Relaxed surfaces of PdAuIn2 (Fm-3m)

Miller indices refer to the conventional cell with roughly a = 6.7 Å. A slab's termination, or an adsorbate's site, needn't be the most stable one. Unless it was free, the lattice is the bulk crystal's, which may come from another functional.

A (110) slab (3 Au, 6 In and 3 Pd atoms), relaxed in RPBE:
12
Lattice="4.8402 0 0 0 6.8451 0 0 0 19.1802" pbc="T T F"
In 2.42 1.698 7.007
In 2.42 5.147 7.007
Au 0 3.423 7.136
Pd 0 0 7.327
Au 2.42 0 9.59
In 0 1.751 9.59
Pd 2.42 3.423 9.59
In 0 5.094 9.59
Pd 0 0 11.854
Au 0 3.423 12.045
In 2.42 1.698 12.173
In 2.42 5.147 12.173

A (110) slab with CO added as an adsorbate (6 Au, 1 C, 12 In, 1 O and 6 Pd atoms), relaxed in RPBE with the first 16 atoms held:
26
Lattice="4.8402 6.8451 0 -4.8402 6.8451 0 0 0 19.1802" pbc="T T F"
In -2.42 5.147 5.757
In 2.42 5.147 5.757
In -2.42 8.543 5.757
In 2.42 8.543 5.757
Au 0 3.423 5.886
Au 0 10.268 5.886
Pd 0 0 6.077
Pd 0 6.845 6.077
In 0 1.751 8.34
Pd -2.42 3.423 8.34
Pd 2.42 3.423 8.34
In 0 5.094 8.34
Au -2.42 6.845 8.34
Au 2.42 6.845 8.34
In 0 8.597 8.34
In 0 11.939 8.34
Pd -0.035 7.11 10.644
Au -0.479 3.549 10.692
Pd 3.398 7.611 10.974
In -2.058 9.081 10.956
In 1.878 5.179 11.141
In 1.413 9.507 11.115
In -2.341 5.725 11.194
Au -0.175 11.821 11.244
C 3.999 7.872 12.783
O -0.539 1.143 13.893

A (110) slab with CO2H added as an adsorbate (6 Au, 1 C, 1 H, 12 In, 2 O and 6 Pd atoms), relaxed in RPBE with the first 16 atoms held:
28
Lattice="4.8402 6.8451 0 -4.8402 6.8451 0 0 0 19.1802" pbc="T T F"
In -2.42 5.147 5.757
In 2.42 5.147 5.757
In -2.42 8.543 5.757
In 2.42 8.543 5.757
Au 0 3.423 5.886
Au 0 10.268 5.886
Pd 0 0 6.077
Pd 0 6.845 6.077
In 0 1.751 8.34
Pd -2.42 3.423 8.34
Pd 2.42 3.423 8.34
In 0 5.094 8.34
Au -2.42 6.845 8.34
Au 2.42 6.845 8.34
In 0 8.597 8.34
In 0 11.939 8.34
Pd -0.057 6.743 10.573
Au 0.035 10.392 10.777
Au 0.26 3.725 10.894
In -2.253 8.661 10.892
In 2.272 8.653 10.981
Pd -0.002 0.796 11.136
In -2.373 5.166 11.101
In 2.663 5.414 11.065
C -4.212 7 13.001
O -3.413 6.082 13.221
H -0.465 1.496 13.767
O 0.125 0.793 14.098

A (110) slab with CO2H added as an adsorbate (6 Au, 1 C, 1 H, 12 In, 2 O and 6 Pd atoms), relaxed in RPBE with the first 16 atoms held:
28
Lattice="4.8402 6.8451 0 -4.8402 6.8451 0 0 0 19.1802" pbc="T T F"
In -2.42 5.147 5.757
In 2.42 5.147 5.757
In -2.42 8.543 5.757
In 2.42 8.543 5.757
Au 0 3.423 5.886
Au 0 10.268 5.886
Pd 0 0 6.077
Pd 0 6.845 6.077
In 0 1.751 8.34
Pd -2.42 3.423 8.34
Pd 2.42 3.423 8.34
In 0 5.094 8.34
Au -2.42 6.845 8.34
Au 2.42 6.845 8.34
In 0 8.597 8.34
In 0 11.939 8.34
Pd -0.339 6.74 10.589
Au -0.253 10.234 10.718
In -2.28 4.683 10.995
Pd 3.818 6.167 10.966
Au -0.311 2.346 11.147
In 1.567 4.62 11.068
In -2.505 8.284 11.164
In 1.899 8.263 11.208
C -0.455 12.797 12.92
O -4.141 6.013 13.323
O 3.347 5.774 13.812
H 3.763 5.726 14.704

A (110) slab (6 Au, 12 In and 6 Pd atoms), relaxed in RPBE with the first 16 atoms held:
24
Lattice="4.8402 6.8451 0 -4.8402 6.8451 0 0 0 19.1802" pbc="T T F"
In -2.42 5.147 5.757
In 2.42 5.147 5.757
In -2.42 8.543 5.757
In 2.42 8.543 5.757
Au 0 3.423 5.886
Au 0 10.268 5.886
Pd 0 0 6.077
Pd 0 6.845 6.077
In 0 1.751 8.34
Pd -2.42 3.423 8.34
Pd 2.42 3.423 8.34
In 0 5.094 8.34
Au -2.42 6.845 8.34
Au 2.42 6.845 8.34
In 0 8.597 8.34
In 0 11.939 8.34
Pd 4.824 6.829 10.595
Pd -0.011 6.861 10.595
Au -0.016 3.421 10.771
Au -0.018 10.267 10.771
In -2.429 5.149 10.965
In 2.401 5.149 10.965
In -2.438 8.54 10.963
In 2.41 8.542 10.962
